Relaxed structures from a DFT study of Hf on Rh's site at the 1/2⟨110⟩ 60° dislocation in Rh (Fm-3m)

They can include metastable forms and reference structures, such as a clean host or a free molecule. Learned potentials proposed many of the starting structures, and made any amorphous part.

The defect in the dipole's cell (HfRh629), relaxed in PBEsol with the first 420 atoms held:
630
Lattice="40.6923 0 -0.6684 1.2043 26.2167 0.6924 0 0 8.0214" pbc="T T T"
Rh 19.523 1.009 -0.283
Rh 39.639 9.877 -0.299
Rh 29.058 0.848 -0.168
Rh 24.29 0.858 -0.246
Rh 25.884 3.016 -0.175
Rh 21.156 3.115 -0.21
Rh 22.783 5.244 -0.15
Rh 38.204 7.618 -0.202
Rh 35.098 9.699 -0.171
Rh 36.579 11.949 -0.233
Rh 33.828 0.95 -0.06
Rh 30.61 3.037 -0.112
Rh 35.337 3.162 -0.056
Rh 27.461 5.187 -0.125
Rh 32.133 5.243 -0.098
Rh 36.815 5.379 -0.078
Rh 33.62 7.463 -0.122
Rh 38.6 1.124 0.007
Rh 40.088 3.338 0.003
Rh 2.021 7.829 0.24
Rh 33.509 24.956 0.602
Rh 0.868 5.543 0.703
Rh 35.343 20.712 0.672
Rh 36.815 22.917 0.705
Rh 38.303 25.131 0.701
Rh 2.701 1.299 0.774
Rh 40.088 20.876 0.786
Rh 41.566 23.092 0.764
Rh 7.524 1.367 0.937
Rh 4.237 3.482 0.891
Rh 40.325 14.306 0.942
Rh 38.699 18.637 0.91
Rh 17.13 1.117 1.041
Rh 12.33 1.321 1.006
Rh 9.119 3.534 1.036
Rh 40.47 7.722 1.049
Rh 38.845 12.043 1.031
Rh 37.264 16.377 1.008
Rh 26.672 0.838 1.121
Rh 21.91 0.917 1.071
Rh 23.523 3.05 1.142
Rh 18.78 3.206 1.115
Rh 13.991 3.427 1.091
Rh 5.761 5.64 1.101
Rh 37.373 9.78 1.11
Rh 35.793 14.118 1.095
Rh 31.446 0.884 1.229
Rh 28.246 3.013 1.191
Rh 25.124 5.201 1.198
Rh 29.797 5.202 1.227
Rh 20.435 5.313 1.179
Rh 34.471 5.305 1.249
Rh 15.682 5.508 1.171
Rh 10.679 5.668 1.161
Rh 31.317 7.41 1.23
Rh 35.918 7.533 1.186
Rh 13.092 7.872 1.235
Rh 32.817 9.634 1.207
Rh 34.31 11.87 1.167
Rh 36.211 1.033 1.312
Rh 32.972 3.09 1.255
Rh 37.709 3.246 1.306
Rh 39.172 5.462 1.281
Rh 8.712 7.89 1.279
Rh 14.644 9.988 1.295
Rh 10.167 10.113 1.344
Rh 4.257 7.856 1.431
Rh 5.706 10.07 1.444
Rh 7.198 12.293 1.428
Rh 11.697 12.292 1.371
Rh 13.247 14.443 1.402
Rh 8.709 14.504 1.432
Rh 2.382 25.305 1.436
Rh 2.685 12.212 1.54
Rh 4.172 14.444 1.496
Rh 1.112 16.556 1.548
Rh 5.676 16.668 1.478
Rh 10.244 16.691 1.451
Rh 2.59 18.792 1.498
Rh 7.199 18.879 1.478
Rh 11.812 18.861 1.483
Rh 4.077 21.012 1.474
Rh 13.427 21.012 1.526
Rh 8.749 21.069 1.501
Rh 5.6 23.218 1.488
Rh 7.151 25.407 1.544
Rh 1.209 9.975 1.613
Rh 15.054 23.141 1.586
Rh 10.326 23.24 1.551
Rh 11.919 25.398 1.622
Rh 16.687 25.248 1.658
Rh 31.1 24.913 1.846
Rh 34.413 22.821 1.972
Rh 35.906 25.035 1.999
Rh 0.304 1.219 2.051
Rh 1.797 3.434 2.077
Rh 37.731 20.793 2.1
Rh 39.194 23.009 2.075
Rh 40.692 25.222 2.07
Rh 5.11 1.342 2.204
Rh 40.986 18.722 2.196
Rh 9.931 1.367 2.315
Rh 6.673 3.512 2.323
Rh 3.327 5.594 2.303
Rh 41.111 12.137 2.288
Rh 39.531 16.474 2.272
Rh 36.434 18.532 2.334
Rh 24.29 0.858 2.428
Rh 19.523 1.009 2.391
Rh 14.732 1.227 2.363
Rh 16.392 3.313 2.441
Rh 11.568 3.517 2.406
Rh 39.639 9.877 2.374
Rh 36.579 11.949 2.441
Rh 38.059 14.212 2.351
Rh 35.003 16.28 2.438
Rh 29.058 0.848 2.506
Rh 25.884 3.016 2.499
Rh 21.156 3.115 2.464
Rh 22.783 5.244 2.524
Rh 27.461 5.187 2.549
Rh 18.073 5.403 2.511
Rh 13.223 5.612 2.504
Rh 8.193 5.663 2.482
Rh 38.204 7.618 2.472
Rh 35.098 9.699 2.502
Rh 33.828 0.95 2.613
Rh 30.61 3.037 2.562
Rh 35.337 3.162 2.617
Rh 32.133 5.243 2.576
Rh 36.815 5.379 2.596
Rh 33.62 7.463 2.552
Rh 15.296 7.746 2.563
Rh 10.905 7.923 2.589
Rh 38.6 1.124 2.681
Rh 40.088 3.338 2.677
Rh 6.492 7.859 2.666
Rh 7.936 10.096 2.723
Rh 12.404 10.082 2.652
Rh 9.446 12.31 2.731
Rh 4.946 12.263 2.812
Rh 6.442 14.485 2.795
Rh 10.978 14.492 2.751
Rh 3.393 16.621 2.843
Rh 7.96 16.694 2.798
Rh 12.528 16.655 2.783
Rh 4.893 18.845 2.82
Rh 9.506 18.885 2.816
Rh 1.739 20.95 2.801
Rh 6.413 21.054 2.822
Rh 3.238 23.165 2.794
Rh 4.764 25.371 2.82
Rh 2.021 7.829 2.913
Rh 3.464 10.04 2.855
Rh 1.901 14.385 2.884
Rh 11.086 21.055 2.852
Rh 7.963 23.243 2.859
Rh 12.687 23.206 2.908
Rh 9.538 25.418 2.928
Rh 14.3 25.339 2.979
Rh 35.343 20.712 3.346
Rh 33.509 24.956 3.276
Rh 2.701 1.299 3.447
Rh 0.868 5.543 3.376
Rh 36.815 22.917 3.379
Rh 41.566 23.092 3.438
Rh 38.303 25.131 3.375
Rh 40.088 20.876 3.459
Rh 7.524 1.367 3.611
Rh 4.237 3.482 3.565
Rh 40.325 14.306 3.616
Rh 38.699 18.637 3.584
Rh 21.91 0.917 3.744
Rh 17.13 1.117 3.714
Rh 12.33 1.321 3.679
Rh 9.119 3.534 3.71
Rh 40.47 7.722 3.722
Rh 38.845 12.043 3.705
Rh 37.264 16.377 3.682
Rh 26.672 0.838 3.795
Rh 23.523 3.05 3.816
Rh 18.78 3.206 3.788
Rh 13.991 3.427 3.765
Rh 15.682 5.508 3.845
Rh 5.761 5.64 3.775
Rh 10.679 5.668 3.835
Rh 37.373 9.78 3.784
Rh 34.31 11.87 3.84
Rh 35.793 14.118 3.769
Rh 31.446 0.884 3.903
Rh 28.247 3.013 3.864
Rh 32.972 3.09 3.929
Rh 25.124 5.201 3.871
Rh 29.797 5.202 3.901
Rh 20.435 5.313 3.852
Rh 34.471 5.305 3.923
Rh 31.317 7.41 3.904
Rh 35.918 7.533 3.86
Rh 13.092 7.872 3.909
Rh 32.817 9.634 3.881
Rh 36.211 1.033 3.985
Rh 37.709 3.246 3.98
Rh 39.172 5.462 3.955
Rh 8.712 7.89 3.953
Rh 14.644 9.988 3.969
Rh 10.167 10.113 4.018
Rh 11.697 12.292 4.044
Rh 4.257 7.856 4.105
Rh 5.706 10.07 4.117
Rh 7.198 12.293 4.102
Rh 13.247 14.443 4.076
Rh 8.709 14.504 4.106
Rh 10.244 16.691 4.125
Rh 4.077 21.012 4.148
Rh 2.382 25.305 4.11
Rh 2.685 12.212 4.213
Rh 4.172 14.444 4.17
Rh 1.112 16.556 4.222
Rh 5.676 16.668 4.152
Rh 2.59 18.792 4.172
Rh 7.199 18.879 4.152
Rh 11.812 18.861 4.156
Rh 13.427 21.012 4.2
Rh 8.749 21.069 4.175
Rh 5.6 23.218 4.161
Rh 10.326 23.24 4.225
Rh 7.151 25.407 4.217
Rh 1.209 9.975 4.286
Rh 15.054 23.141 4.26
Rh 16.687 25.248 4.332
Rh 11.919 25.398 4.295
Rh 31.1 24.913 4.519
Rh 34.413 22.821 4.646
Rh 0.304 1.219 4.725
Rh 39.194 23.009 4.749
Rh 35.906 25.035 4.672
Rh 40.692 25.222 4.744
Rh 1.797 3.434 4.751
Rh 37.731 20.793 4.774
Rh 5.11 1.342 4.877
Rh 39.531 16.474 4.946
Rh 40.986 18.722 4.87
Rh 14.732 1.227 5.036
Rh 9.931 1.367 4.989
Rh 6.672 3.512 4.996
Rh 3.327 5.594 4.977
Rh 39.639 9.877 5.048
Rh 41.111 12.137 4.962
Rh 38.059 14.212 5.025
Rh 36.434 18.532 5.008
Rh 24.29 0.858 5.102
Rh 19.523 1.009 5.065
Rh 21.156 3.115 5.138
Rh 16.392 3.313 5.115
Rh 11.568 3.517 5.079
Rh 38.204 7.618 5.146
Rh 36.579 11.949 5.114
Rh 35.003 16.28 5.112
Rh 29.058 0.848 5.18
Rh 25.884 3.016 5.173
Rh 30.61 3.037 5.236
Rh 22.783 5.244 5.198
Rh 27.461 5.187 5.223
Rh 32.133 5.243 5.25
Rh 18.073 5.403 5.184
Rh 13.223 5.612 5.177
Rh 8.193 5.663 5.156
Rh 33.62 7.463 5.226
Rh 15.296 7.746 5.237
Rh 35.098 9.699 5.176
Rh 33.828 0.95 5.287
Rh 35.337 3.162 5.291
Rh 40.088 3.338 5.35
Rh 36.815 5.379 5.27
Rh 6.492 7.859 5.34
Rh 10.905 7.923 5.263
Rh 12.404 10.082 5.325
Rh 38.6 1.124 5.354
Rh 7.936 10.096 5.397
Rh 9.446 12.31 5.404
Rh 10.978 14.492 5.425
Rh 3.464 10.04 5.529
Rh 4.946 12.263 5.486
Rh 6.442 14.485 5.469
Rh 3.393 16.621 5.517
Rh 7.96 16.694 5.472
Rh 12.528 16.655 5.456
Rh 4.893 18.845 5.494
Rh 9.506 18.885 5.49
Rh 1.739 20.95 5.475
Rh 6.413 21.054 5.496
Rh 11.086 21.055 5.526
Rh 3.238 23.165 5.468
Rh 7.963 23.243 5.533
Rh 4.764 25.371 5.494
Rh 2.021 7.829 5.587
Rh 1.901 14.385 5.557
Rh 12.687 23.206 5.582
Rh 9.538 25.418 5.602
Rh 14.3 25.339 5.653
Rh 33.509 24.956 5.95
Rh 0.868 5.543 6.05
Rh 35.343 20.712 6.02
Rh 38.303 25.131 6.049
Rh 2.701 1.299 6.121
Rh 40.088 20.876 6.133
Rh 36.815 22.917 6.052
Rh 41.566 23.092 6.112
Rh 4.237 3.482 6.239
Rh 7.524 1.367 6.284
Rh 40.325 14.306 6.29
Rh 38.699 18.637 6.258
Rh 21.91 0.917 6.418
Rh 17.13 1.117 6.388
Rh 12.33 1.321 6.353
Rh 13.991 3.427 6.438
Rh 9.119 3.534 6.383
Rh 5.761 5.64 6.449
Rh 40.47 7.722 6.396
Rh 38.845 12.043 6.378
Rh 35.793 14.118 6.442
Rh 37.264 16.377 6.356
Rh 26.672 0.838 6.469
Rh 23.523 3.05 6.489
Rh 28.247 3.013 6.538
Rh 18.78 3.206 6.462
Rh 25.124 5.201 6.545
Rh 20.435 5.313 6.526
Rh 15.682 5.508 6.518
Rh 10.679 5.668 6.509
Rh 35.918 7.533 6.533
Rh 37.373 9.78 6.457
Rh 34.31 11.87 6.514
Rh 31.446 0.884 6.576
Rh 32.972 3.09 6.603
Rh 29.797 5.202 6.575
Rh 34.471 5.305 6.596
Rh 39.172 5.462 6.629
Rh 31.317 7.41 6.577
Rh 8.712 7.89 6.627
Rh 13.092 7.872 6.583
Rh 32.817 9.634 6.554
Rh 14.644 9.988 6.643
Rh 36.211 1.033 6.659
Rh 37.709 3.246 6.654
Rh 10.167 10.113 6.691
Rh 11.697 12.292 6.718
Rh 4.257 7.856 6.778
Rh 5.706 10.071 6.791
Rh 7.198 12.293 6.775
Rh 4.172 14.444 6.843
Rh 13.247 14.443 6.75
Rh 8.709 14.504 6.78
Rh 5.676 16.668 6.826
Rh 10.244 16.691 6.799
Rh 2.59 18.792 6.846
Rh 7.199 18.879 6.826
Rh 11.812 18.861 6.83
Rh 4.077 21.012 6.821
Rh 8.749 21.069 6.848
Rh 5.6 23.218 6.835
Rh 2.382 25.305 6.784
Rh 2.685 12.212 6.887
Rh 1.112 16.556 6.895
Rh 13.427 21.012 6.874
Rh 15.054 23.141 6.934
Rh 10.326 23.24 6.898
Rh 7.151 25.407 6.891
Rh 1.209 9.975 6.96
Rh 16.687 25.248 7.006
Rh 11.919 25.398 6.969
Rh 31.1 24.913 7.193
Rh 34.413 22.821 7.319
Rh 35.906 25.035 7.346
Rh 0.304 1.219 7.398
Rh 1.797 3.434 7.424
Rh 37.731 20.793 7.447
Rh 39.194 23.009 7.422
Rh 40.692 25.222 7.417
Rh 40.986 18.722 7.544
Rh 5.11 1.342 7.551
Rh 41.111 12.137 7.635
Rh 39.531 16.474 7.62
Rh 14.732 1.227 7.71
Rh 9.931 1.367 7.662
Rh 6.672 3.512 7.67
Rh 3.327 5.594 7.651
Rh 38.059 14.212 7.698
Rh 36.434 18.532 7.681
Rh 16.392 3.313 7.788
Rh 11.568 3.517 7.753
Rh 8.193 5.663 7.829
Rh 35.003 16.28 7.785
Rh 18.073 5.403 7.858
Rh 13.223 5.612 7.851
Rh 15.296 7.746 7.911
Rh 10.905 7.924 7.936
Rh 6.492 7.859 8.014
Rh 12.404 10.082 7.999
Rh 7.936 10.096 8.07
Rh 9.446 12.31 8.078
Rh 6.442 14.485 8.143
Rh 10.978 14.492 8.1
Rh 7.96 16.694 8.146
Rh 12.528 16.655 8.131
Rh 1.739 20.95 8.149
Rh 3.238 23.165 8.142
Rh 3.464 10.04 8.202
Rh 4.946 12.263 8.16
Rh 1.901 14.385 8.232
Rh 3.393 16.621 8.191
Rh 4.893 18.845 8.168
Rh 9.506 18.885 8.164
Rh 6.413 21.054 8.171
Rh 11.086 21.055 8.2
Rh 7.963 23.243 8.207
Rh 4.764 25.371 8.168
Rh 12.687 23.206 8.256
Rh 14.3 25.339 8.327
Rh 9.538 25.418 8.276
Rh 33.529 14.041 -0.163
Rh 24.398 7.393 -0.108
Rh 29.012 7.375 -0.103
Rh 19.805 7.521 -0.113
Rh 25.969 9.557 -0.079
Rh 30.536 9.585 -0.103
Rh 21.407 9.659 -0.065
Rh 27.504 11.75 -0.057
Rh 32.041 11.809 -0.12
Rh 22.966 11.807 -0.026
Rh 24.523 13.943 0.014
Rh 29.018 13.961 -0.049
Rh 26.078 16.143 0.048
Rh 21.544 16.275 0.097
Rh 27.524 18.358 0.107
Rh 23.108 18.427 0.16
Rh 25.517 20.603 0.226
Rh 30.448 20.616 0.273
Rh 27.092 22.723 0.341
Rh 22.213 22.842 0.286
Rh 23.88 24.942 0.371
Rh 28.687 24.89 0.439
Rh 31.971 22.773 0.481
Rh 34.195 18.426 1.139
Rh 22.096 7.444 1.226
Rh 26.705 7.369 1.234
Rh 17.535 7.624 1.224
Rh 31.273 13.988 1.237
Rh 32.752 16.214 1.198
Rh 23.683 9.593 1.266
Rh 28.254 9.557 1.25
Rh 19.139 9.756 1.275
Rh 25.243 11.734 1.307
Rh 29.773 11.766 1.253
Rh 20.703 11.896 1.318
Rh 16.196 12.115 1.341
Rh 26.771 13.94 1.327
Rh 28.31 16.156 1.341
Rh 22.267 14.042 1.356
Rh 17.761 14.25 1.383
Rh 23.812 16.181 1.402
Rh 19.296 16.392 1.448
Rh 14.803 16.589 1.444
Rh 29.734 18.401 1.392
Rh 25.311 18.328 1.455
Rh 20.903 18.509 1.497
Rh 16.399 18.733 1.49
Rh 18.138 20.855 1.54
Rh 28.01 20.59 1.57
Rh 22.994 20.686 1.567
Rh 24.649 22.756 1.648
Rh 19.815 22.945 1.611
Rh 32.882 20.661 1.74
Rh 29.534 22.742 1.726
Rh 26.282 24.892 1.736
Rh 21.475 25.035 1.689
Rh 33.529 14.04 2.511
Rh 24.398 7.39 2.566
Rh 29.013 7.375 2.571
Rh 19.806 7.524 2.56
Rh 25.969 9.558 2.597
Rh 30.536 9.585 2.571
Rh 21.406 9.665 2.607
Rh 16.886 9.867 2.619
Rh 27.511 11.745 2.617
Rh 22.968 11.814 2.647
Rh 32.041 11.809 2.554
Rh 29.024 13.95 2.623
Rh 30.518 16.181 2.608
Rh 31.965 18.4 2.623
Rh 18.447 12.001 2.666
Rh 13.948 12.222 2.691
Rh 24.519 13.963 2.682
Rh 20.014 14.141 2.709
Rh 15.507 14.358 2.73
Rh 26.054 16.141 2.712
Rh 21.568 16.274 2.757
Rh 17.066 16.498 2.777
Rh 23.119 18.402 2.817
Rh 27.508 18.359 2.776
Rh 18.665 18.639 2.829
Rh 14.112 18.809 2.824
Rh 25.516 20.59 2.892
Rh 30.449 20.616 2.947
Rh 20.534 20.754 2.883
Rh 15.775 20.944 2.872
Rh 17.429 23.051 2.937
Rh 27.089 22.722 3.015
Rh 22.22 22.842 2.96
Rh 23.879 24.944 3.045
Rh 19.078 25.14 3.01
Rh 28.686 24.889 3.113
Rh 31.971 22.773 3.155
Rh 34.195 18.426 3.813
Rh 22.096 7.445 3.899
Rh 26.705 7.369 3.906
Rh 17.535 7.624 3.897
Rh 23.683 9.594 3.94
Rh 28.254 9.557 3.926
Rh 19.139 9.756 3.947
Rh 29.773 11.766 3.93
Rh 31.272 13.988 3.914
Rh 32.752 16.214 3.869
Rh 25.244 11.736 3.959
Rh 20.702 11.896 3.994
Rh 16.196 12.115 4.014
Rh 26.772 13.94 3.989
Rh 22.267 14.043 4.039
Rh 28.31 16.154 3.985
Rh 17.76 14.249 4.057
Rh 23.811 16.181 4.074
Rh 19.297 16.389 4.095
Rh 14.803 16.589 4.115
Rh 29.731 18.4 4.061
Rh 25.309 18.332 4.151
Rh 20.905 18.507 4.154
Rh 16.399 18.733 4.166
Rh 28.01 20.591 4.244
Rh 22.987 20.689 4.214
Rh 18.138 20.855 4.216
Rh 24.644 22.759 4.32
Rh 19.815 22.945 4.286
Rh 32.882 20.661 4.414
Rh 29.534 22.742 4.399
Rh 26.281 24.892 4.41
Rh 21.475 25.034 4.361
Rh 24.398 7.393 5.241
Rh 29.012 7.375 5.245
Rh 19.805 7.522 5.233
Rh 30.536 9.585 5.245
Rh 32.041 11.809 5.228
Rh 33.529 14.041 5.185
Rh 25.969 9.557 5.273
Rh 21.407 9.66 5.278
Rh 16.885 9.866 5.293
Rh 27.504 11.75 5.292
Rh 22.967 11.809 5.319
Rh 18.442 12 5.338
Rh 24.524 13.942 5.341
Rh 29.018 13.961 5.298
Rh 30.519 16.183 5.284
Rh 31.962 18.401 5.297
Rh 13.948 12.222 5.364
Rh 20.008 14.135 5.383
Rh 15.508 14.358 5.404
Rh 26.076 16.141 5.369
Rh 21.543 16.273 5.421
Rh 27.521 18.358 5.442
Rh 17.063 16.499 5.453
Rh 23.11 18.434 5.488
Rh 18.672 18.631 5.502
Rh 14.112 18.808 5.498
Rh 15.774 20.944 5.546
Rh 25.515 20.608 5.556
Rh 30.448 20.615 5.621
Rh 20.534 20.748 5.556
Rh 22.213 22.842 5.638
Rh 17.429 23.051 5.611
Rh 27.092 22.724 5.689
Rh 23.879 24.942 5.72
Rh 19.079 25.14 5.684
Rh 31.971 22.773 5.829
Rh 28.687 24.89 5.786
Rh 32.753 16.214 6.544
Rh 34.193 18.426 6.487
Rh 22.096 7.445 6.573
Rh 26.705 7.368 6.581
Rh 17.536 7.625 6.571
Rh 23.684 9.6 6.614
Rh 28.253 9.559 6.599
Rh 19.139 9.755 6.622
Rh 25.237 11.757 6.645
Rh 29.772 11.768 6.602
Rh 31.27 13.989 6.586
Rh 20.689 11.867 6.665
Rh 16.196 12.116 6.688
Rh 26.766 13.949 6.67
Rh 22.249 14.006 6.706
Rh 17.762 14.252 6.73
Hf 23.813 16.193 6.749
Rh 28.292 16.158 6.677
Rh 29.731 18.396 6.736
Rh 19.316 16.386 6.781
Rh 14.802 16.589 6.791
Rh 25.345 18.373 6.817
Rh 20.914 18.502 6.836
Rh 16.401 18.732 6.838
Rh 28.011 20.59 6.917
Rh 23 20.666 6.899
Rh 18.138 20.853 6.888
Rh 24.643 22.752 6.995
Rh 19.817 22.943 6.959
Rh 21.476 25.034 7.036
Rh 32.882 20.662 7.087
Rh 29.535 22.743 7.073
Rh 26.282 24.891 7.084
Rh 16.886 9.866 7.966
Rh 18.443 12.001 8.015
Rh 13.948 12.222 8.038
Rh 30.52 16.183 7.953
Rh 31.962 18.402 7.971
Rh 20.008 14.135 8.057
Rh 15.508 14.358 8.077
Rh 17.063 16.498 8.122
Rh 18.671 18.631 8.176
Rh 14.112 18.808 8.172
Rh 20.534 20.748 8.23
Rh 15.774 20.944 8.22
Rh 17.429 23.051 8.284
Rh 19.079 25.14 8.358
